Relaxed structures: P21/m MoTe2(001) on Fm-3m ZrC(100)

6 cells of MoTe2(001) on 12 of ZrC(100), with [010] along [01-2]; the film is strained by +2.8% and −2.8% in the plane and +0.2% along its normal. The learned potential PET-MAD placed the film on the substrate, for up to three pairs of terminations. DFT then relaxed up to 6 Å on each side of the interface, with the rest of the substrate held and the rest of the film rigid, and the same atoms of each slab alone.

The interface (60 C, 24 Mo, 48 Te and 60 Zr atoms), relaxed in r2SCAN+rVV10:
192
Lattice="3.3272 9.9815 0 -13.3087 0 0 0 0 38.4" pbc="T T F"
C -11.647 1.66 7.547
C -8.32 1.66 7.547
C -4.992 1.66 7.547
C -1.665 1.66 7.547
C -8.319 4.987 7.547
C -4.992 4.987 7.547
C -1.665 4.987 7.547
C 1.662 4.987 7.547
C -8.32 8.315 7.547
C -4.992 8.315 7.547
C -1.665 8.315 7.547
C 1.662 8.315 7.547
Zr -9.984 -0.001 7.623
Zr -6.657 -0.001 7.623
Zr -3.33 -0.001 7.623
Zr -0.003 -0.001 7.623
Zr -9.984 3.326 7.623
Zr -6.657 3.326 7.623
Zr -3.33 3.326 7.623
Zr -0.003 3.326 7.623
Zr -9.984 6.653 7.623
Zr -6.657 6.653 7.623
Zr -3.33 6.653 7.623
Zr -0.003 6.653 7.623
Zr -11.646 1.665 9.916
Zr -8.319 1.665 9.916
Zr -4.992 1.665 9.916
Zr -1.665 1.665 9.916
C -9.985 3.325 9.878
C -6.658 3.325 9.878
C -3.33 3.325 9.878
C -0.003 3.325 9.878
Zr -8.319 4.992 9.916
Zr -4.992 4.992 9.916
Zr -1.665 4.992 9.916
Zr 1.662 4.992 9.916
C -9.985 6.652 9.878
C -6.658 6.652 9.878
C -3.33 6.652 9.878
C -0.003 6.652 9.878
Zr -8.319 8.319 9.916
Zr -4.992 8.319 9.916
Zr -1.665 8.319 9.916
Zr 1.662 8.319 9.916
C -6.658 9.98 9.878
C -3.33 9.98 9.878
C -0.003 9.98 9.878
C 3.324 9.98 9.878
Zr -9.982 0 12.236
Zr -6.654 0 12.236
Zr -3.327 0 12.236
Zr 0 0 12.236
C -11.645 1.664 12.236
C -8.318 1.664 12.236
C -4.991 1.664 12.236
C -1.664 1.664 12.236
Zr -9.982 3.327 12.236
Zr -6.654 3.327 12.236
Zr -3.327 3.327 12.236
Zr 0 3.327 12.236
C -8.318 4.991 12.236
C -4.991 4.991 12.236
C -1.664 4.991 12.236
C 1.664 4.991 12.236
Zr -9.982 6.654 12.236
Zr -6.654 6.654 12.236
Zr -3.327 6.654 12.236
Zr 0 6.654 12.236
C -8.318 8.318 12.236
C -4.991 8.318 12.236
C -1.664 8.318 12.236
C 1.664 8.318 12.236
C -9.986 0.007 14.603
C -6.655 0.003 14.592
Zr -11.639 1.661 14.585
Zr -8.324 1.668 14.587
Zr -4.993 1.667 14.582
Zr -1.661 1.662 14.582
C -9.976 3.323 14.606
C -6.651 3.334 14.606
C -3.324 3.329 14.614
C 0.001 3.323 14.592
Zr -11.642 4.982 14.583
Zr -8.318 4.986 14.583
Zr -4.987 4.994 14.584
Zr -1.66 4.991 14.582
C -9.983 6.65 14.612
C -0.002 6.648 14.607
C -6.657 6.66 14.61
C -3.326 6.661 14.604
Zr -8.319 8.324 14.579
Zr -4.991 8.327 14.58
Zr -1.67 8.318 14.581
Zr 1.661 8.314 14.582
C -0.003 9.98 14.612
C 3.325 9.977 14.599
Zr -9.995 0.004 16.914
Zr -6.657 0.025 16.874
Zr -3.335 0 16.881
C -11.646 1.646 16.896
C -1.669 1.65 16.889
C -8.309 1.682 16.895
C -4.986 1.68 16.89
Zr -9.966 3.324 16.922
Zr -6.64 3.349 16.889
Zr -3.317 3.322 16.888
Zr 0.007 3.307 16.877
C -11.629 4.95 16.88
C -8.312 4.996 16.897
C -4.968 5.026 16.878
C -1.657 4.984 16.9
Zr -9.973 6.645 16.875
Zr 0.001 6.65 16.886
Zr -6.668 6.67 16.867
Zr -3.332 6.661 16.895
C -8.33 8.315 16.89
C -1.668 8.32 16.895
C 1.639 8.294 16.88
C -5.021 8.356 16.88
Zr 3.317 9.964 16.882
Te -6.775 0.757 19.873
Te 0.298 2.628 19.898
Te 1.4 5.98 19.878
Te -4.484 7.49 19.87
Te 2.602 9.294 19.902
Te -5.816 4.168 19.958
Te -9.333 3.338 20.347
Te -10.37 0.053 20.376
Te -8.164 6.749 20.417
Te -3.208 1.751 20.5
Te -2.083 5.084 20.525
Te -0.92 8.391 20.513
Mo -6.985 2.571 21.807
Mo 0.327 4.474 21.842
Mo -5.748 6.186 21.801
Mo 1.467 7.809 21.844
Mo -4.674 9.365 21.811
Mo -0.794 1.163 21.852
Mo -10.228 5.473 21.937
Mo -11.353 2.152 21.963
Mo -4.145 3.912 22.042
Mo -9.089 8.864 21.996
Mo -5.242 0.453 22.06
Mo -2.994 7.185 22.087
Te -7.815 4.831 23.262
Te -8.987 1.494 23.365
Te -1.749 3.258 23.396
Te -0.574 6.561 23.42
Te -6.722 8.203 23.387
Te 0.51 9.885 23.416
Te -5.343 2.396 23.946
Te -11.33 4.028 23.92
Te -10.202 7.338 23.924
Te -12.477 0.728 23.958
Te -4.234 5.752 24.006
Te -3.101 9.052 24.024
Te -1.918 1.443 26.954
Te -8.018 3.107 26.954
Te -0.809 4.77 26.954
Te -6.908 6.434 26.954
Te 0.3 8.097 26.954
Te -5.799 9.761 26.954
Te -5.542 0.611 27.545
Te -11.642 2.274 27.545
Te -4.433 3.938 27.545
Te -10.533 5.601 27.545
Te -3.324 7.265 27.545
Te -9.424 8.929 27.545
Mo -7.939 1.222 28.9
Mo -0.73 2.886 28.9
Mo -6.83 4.549 28.9
Mo 0.379 6.213 28.9
Mo -5.721 7.876 28.9
Mo 1.488 9.54 28.9
Mo -10.718 0.131 29.1
Mo -3.509 1.795 29.1
Mo -9.609 3.458 29.1
Mo -2.4 5.122 29.1
Mo -8.5 6.786 29.1
Mo -1.291 8.449 29.1
Te 0.19 0.744 30.481
Te -5.91 2.408 30.481
Te 1.299 4.071 30.481
Te -4.801 5.735 30.481
Te 2.408 7.399 30.481
Te -3.692 9.062 30.481
Te -9.53 1.579 31.047
Te -2.321 3.242 31.047
Te -8.421 4.906 31.047
Te -1.212 6.569 31.047
Te -7.312 8.233 31.047
Te -0.103 9.897 31.047

The strained slab of P21/m MoTe2(001) alone (24 Mo and 48 Te atoms), relaxed in r2SCAN+rVV10:
72
Lattice="3.3272 9.9815 0 -13.3087 0 0 0 0 25.6" pbc="T T F"
Te -6.745 0.886 7.194
Te 0.466 2.547 7.193
Te -5.634 4.212 7.192
Te 1.574 5.874 7.194
Te -4.527 7.54 7.195
Te 2.683 9.202 7.194
Te -10.3 0.063 7.776
Te -3.091 1.728 7.777
Te -9.191 3.391 7.776
Te -1.981 5.055 7.776
Te -8.082 6.717 7.776
Te -0.873 8.381 7.777
Mo -0.695 1.093 9.139
Mo -6.795 2.759 9.138
Mo 0.413 4.418 9.139
Mo -5.688 6.082 9.139
Mo 1.523 7.746 9.139
Mo -4.577 9.412 9.139
Mo -5.144 0.512 9.341
Mo -11.243 2.175 9.34
Mo -4.033 3.844 9.34
Mo -10.133 5.504 9.341
Mo -2.925 7.168 9.341
Mo -9.024 8.831 9.341
Te -8.846 1.546 10.688
Te -1.638 3.209 10.689
Te -7.737 4.873 10.69
Te -0.528 6.535 10.688
Te -6.628 8.2 10.688
Te 0.581 9.863 10.688
Te -12.397 0.72 11.288
Te -5.189 2.386 11.287
Te -11.288 4.048 11.287
Te -4.082 5.715 11.289
Te -10.179 7.375 11.288
Te -2.972 9.04 11.289
Te -1.659 1.389 14.216
Te -7.759 3.053 14.216
Te -0.55 4.716 14.216
Te -6.65 6.38 14.216
Te 0.559 8.043 14.216
Te -5.541 9.707 14.216
Te -5.284 0.557 14.807
Te -11.384 2.22 14.807
Te -4.175 3.884 14.807
Te -10.275 5.548 14.807
Te -3.066 7.211 14.807
Te -9.166 8.875 14.807
Mo -7.681 1.168 16.162
Mo -0.472 2.832 16.162
Mo -6.571 4.495 16.162
Mo 0.637 6.159 16.162
Mo -5.462 7.822 16.162
Mo 1.746 9.486 16.162
Mo -10.46 0.077 16.362
Mo -3.251 1.741 16.362
Mo -9.351 3.405 16.362
Mo -2.142 5.068 16.362
Mo -8.242 6.732 16.362
Mo -1.033 8.395 16.362
Te -12.861 0.69 17.743
Te -5.652 2.354 17.743
Te -11.752 4.017 17.743
Te -4.543 5.681 17.743
Te -10.642 7.345 17.743
Te -3.434 9.008 17.743
Te -9.271 1.525 18.308
Te -2.063 3.188 18.308
Te -8.162 4.852 18.308
Te -0.954 6.516 18.308
Te -7.053 8.179 18.308
Te 0.155 9.843 18.308

The interface (60 C, 24 Mo, 48 Te and 60 Zr atoms), relaxed in r2SCAN+rVV10:
192
Lattice="3.3272 9.9815 0 -13.3087 0 0 0 0 38.4" pbc="T T F"
C -11.647 1.66 7.546
C -8.32 1.66 7.546
C -4.992 1.66 7.546
C -1.665 1.66 7.546
C -8.319 4.987 7.546
C -4.992 4.987 7.546
C -1.665 4.987 7.546
C 1.662 4.987 7.546
C -8.32 8.315 7.546
C -4.992 8.315 7.546
C -1.665 8.315 7.546
C 1.662 8.315 7.546
Zr -9.984 -0.001 7.622
Zr -6.657 -0.001 7.622
Zr -3.33 -0.001 7.622
Zr -0.003 -0.001 7.622
Zr -9.984 3.326 7.622
Zr -6.657 3.326 7.622
Zr -3.33 3.326 7.622
Zr -0.003 3.326 7.622
Zr -9.984 6.653 7.622
Zr -6.657 6.653 7.622
Zr -3.33 6.653 7.622
Zr -0.003 6.653 7.622
Zr -11.646 1.665 9.914
Zr -8.319 1.665 9.914
Zr -4.992 1.665 9.914
Zr -1.665 1.665 9.914
C -9.985 3.325 9.876
C -6.658 3.325 9.876
C -3.33 3.325 9.876
C -0.003 3.325 9.876
Zr -8.319 4.992 9.914
Zr -4.992 4.992 9.914
Zr -1.665 4.992 9.914
Zr 1.662 4.992 9.914
C -9.985 6.652 9.876
C -6.658 6.652 9.876
C -3.33 6.652 9.876
C -0.003 6.652 9.876
Zr -8.319 8.319 9.914
Zr -4.992 8.319 9.914
Zr -1.665 8.319 9.914
Zr 1.662 8.319 9.914
C -6.658 9.98 9.876
C -3.33 9.98 9.876
C -0.003 9.98 9.876
C 3.324 9.98 9.876
Zr -9.982 0 12.235
Zr -6.654 0 12.235
Zr -3.327 0 12.235
Zr 0 0 12.235
C -11.645 1.664 12.235
C -8.318 1.664 12.235
C -4.991 1.664 12.235
C -1.664 1.664 12.235
Zr -9.982 3.327 12.235
Zr -6.654 3.327 12.235
Zr -3.327 3.327 12.235
Zr 0 3.327 12.235
C -8.318 4.991 12.235
C -4.991 4.991 12.235
C -1.664 4.991 12.235
C 1.664 4.991 12.235
Zr -9.982 6.654 12.235
Zr -6.654 6.654 12.235
Zr -3.327 6.654 12.235
Zr 0 6.654 12.235
C -8.318 8.318 12.235
C -4.991 8.318 12.235
C -1.664 8.318 12.235
C 1.664 8.318 12.235
C -3.333 0.004 14.603
C -0.002 0.004 14.59
Zr -11.647 1.665 14.581
Zr -8.316 1.66 14.581
Zr -4.985 1.659 14.585
Zr -1.67 1.666 14.583
C -9.979 3.329 14.61
C -6.654 3.324 14.59
C -3.323 3.32 14.601
C 0.002 3.331 14.597
Zr -8.312 4.991 14.58
Zr -4.991 4.982 14.579
Zr -1.663 4.985 14.578
Zr 1.666 4.995 14.581
C -6.656 6.647 14.602
C -3.326 6.648 14.607
C -9.98 6.661 14.604
C 0.001 6.659 14.609
Zr -8.321 8.317 14.581
Zr -4.995 8.315 14.583
Zr -1.663 8.323 14.581
Zr 1.66 8.326 14.581
C -6.658 9.98 14.612
C -3.331 9.974 14.602
Zr -9.992 0.005 16.887
Zr -3.342 0.003 16.921
Zr -0.008 0.021 16.874
C -8.323 1.648 16.889
C -5 1.645 16.895
C -11.639 1.679 16.888
C -1.665 1.681 16.894
Zr -9.973 3.326 16.881
Zr -6.651 3.3 16.874
Zr -3.312 3.323 16.911
Zr 0.011 3.345 16.88
C -11.622 5.016 16.878
C -8.315 4.99 16.896
C -4.963 4.951 16.879
C -1.653 4.995 16.888
Zr -6.65 6.646 16.895
Zr -3.314 6.637 16.865
Zr -9.984 6.66 16.885
Zr -0.011 6.664 16.876
C -8.327 8.325 16.899
C -5.015 8.283 16.878
C -1.672 8.312 16.896
C 1.646 8.36 16.878
Zr -3.341 9.959 16.886
Te -0.269 0.723 19.887
Te -6.496 2.571 19.882
Te 0.753 4.034 19.891
Te -5.455 5.839 19.872
Te 1.969 7.341 19.878
Te -4.144 9.169 19.928
Te -0.613 9.976 20.349
Te -2.908 3.289 20.371
Te -1.777 6.58 20.407
Te -10.078 1.602 20.491
Te -9.023 4.924 20.524
Te -7.856 8.253 20.522
Mo -6.3 0.732 21.806
Mo -12.489 2.188 21.845
Mo -5.275 3.959 21.809
Mo -11.419 5.502 21.84
Mo -4.191 7.181 21.788
Mo -10.267 8.866 21.833
Mo 0.288 7.834 21.942
Mo -1.917 1.198 21.965
Mo -0.854 4.471 21.996
Mo -5.789 9.461 22.043
Mo -8.037 2.864 22.069
Mo -6.948 6.149 22.086
Te -2.108 8.484 23.276
Te -11.528 0.101 23.394
Te -4.289 1.847 23.356
Te -10.462 3.438 23.423
Te -3.228 5.138 23.37
Te -9.371 6.769 23.415
Te 0.271 5.977 23.934
Te 1.399 9.294 23.917
Te -7.913 0.945 23.969
Te -0.797 2.622 23.961
Te -6.841 4.275 24.021
Te -5.705 7.592 23.993
Te -4.629 0.021 26.945
Te -10.729 1.685 26.945
Te -3.52 3.349 26.945
Te -9.62 5.012 26.945
Te -2.411 6.676 26.945
Te -8.511 8.339 26.945
Te -1.002 0.849 27.537
Te -7.101 2.513 27.537
Te 0.107 4.176 27.537
Te -5.992 5.84 27.537
Te 1.216 7.503 27.537
Te -4.883 9.167 27.537
Mo -11.914 0.233 28.891
Mo -4.705 1.897 28.891
Mo -10.805 3.56 28.891
Mo -3.596 5.224 28.891
Mo -9.696 6.888 28.891
Mo -2.487 8.551 28.891
Mo -9.136 1.321 29.091
Mo -1.927 2.985 29.091
Mo -8.027 4.648 29.091
Mo -0.818 6.312 29.091
Mo -6.918 7.976 29.091
Mo 0.291 9.639 29.091
Te -6.739 0.708 30.474
Te 0.47 2.372 30.474
Te -5.63 4.036 30.474
Te 1.579 5.699 30.474
Te -4.521 7.363 30.474
Te 2.688 9.026 30.474
Te -3.117 1.541 31.038
Te -9.217 3.205 31.038
Te -2.008 4.869 31.038
Te -8.108 6.532 31.038
Te -0.899 8.196 31.038
Te -6.999 9.859 31.038

The strained slab of P21/m MoTe2(001) alone (24 Mo and 48 Te atoms), relaxed in r2SCAN+rVV10:
72
Lattice="3.3272 9.9815 0 -13.3087 0 0 0 0 25.6" pbc="T T F"
Te -0.243 0.774 7.198
Te -6.343 2.433 7.197
Te 0.867 4.1 7.198
Te -5.234 5.761 7.198
Te 1.976 7.429 7.199
Te -4.125 9.088 7.197
Te -9.984 1.59 7.784
Te -2.774 3.255 7.784
Te -8.875 4.917 7.783
Te -1.665 6.583 7.782
Te -7.766 8.244 7.784
Te -0.556 9.909 7.782
Mo -6.284 0.56 9.139
Mo -12.384 2.226 9.139
Mo -5.176 3.885 9.139
Mo -11.275 5.554 9.14
Mo -4.066 7.214 9.139
Mo -10.166 8.882 9.14
Mo -1.837 1.143 9.353
Mo -7.935 2.808 9.352
Mo -0.725 4.477 9.353
Mo -6.827 6.132 9.352
Mo 0.382 7.8 9.353
Mo -5.718 9.46 9.352
Te -11.447 0.113 10.69
Te -4.239 1.774 10.691
Te -10.338 3.44 10.689
Te -3.13 5.102 10.69
Te -9.229 6.767 10.69
Te -2.021 8.429 10.69
Te -7.867 0.928 11.294
Te -0.658 2.596 11.294
Te -6.757 4.255 11.296
Te 0.453 5.922 11.297
Te -5.649 7.582 11.295
Te 1.562 9.248 11.297
Te -10.464 1.608 14.213
Te -3.255 3.272 14.213
Te -9.355 4.935 14.213
Te -2.146 6.599 14.213
Te -8.246 8.262 14.213
Te -1.037 9.926 14.213
Te -0.737 0.772 14.805
Te -6.837 2.436 14.805
Te 0.372 4.099 14.805
Te -5.728 5.763 14.805
Te 1.481 7.427 14.805
Te -4.619 9.09 14.805
Mo -11.649 0.156 16.158
Mo -4.441 1.82 16.158
Mo -10.54 3.483 16.158
Mo -3.332 5.147 16.158
Mo -9.431 6.811 16.158
Mo -2.223 8.474 16.158
Mo -8.871 1.244 16.359
Mo -1.662 2.908 16.359
Mo -7.762 4.572 16.359
Mo -0.553 6.235 16.359
Mo -6.653 7.899 16.359
Mo 0.556 9.562 16.359
Te -6.474 0.631 17.741
Te 0.735 2.295 17.741
Te -5.365 3.959 17.741
Te 1.844 5.622 17.741
Te -4.256 7.286 17.741
Te 2.953 8.95 17.741
Te -2.853 1.464 18.306
Te -8.952 3.128 18.306
Te -1.744 4.792 18.306
Te -7.843 6.455 18.306
Te -0.635 8.119 18.306
Te -6.734 9.783 18.306
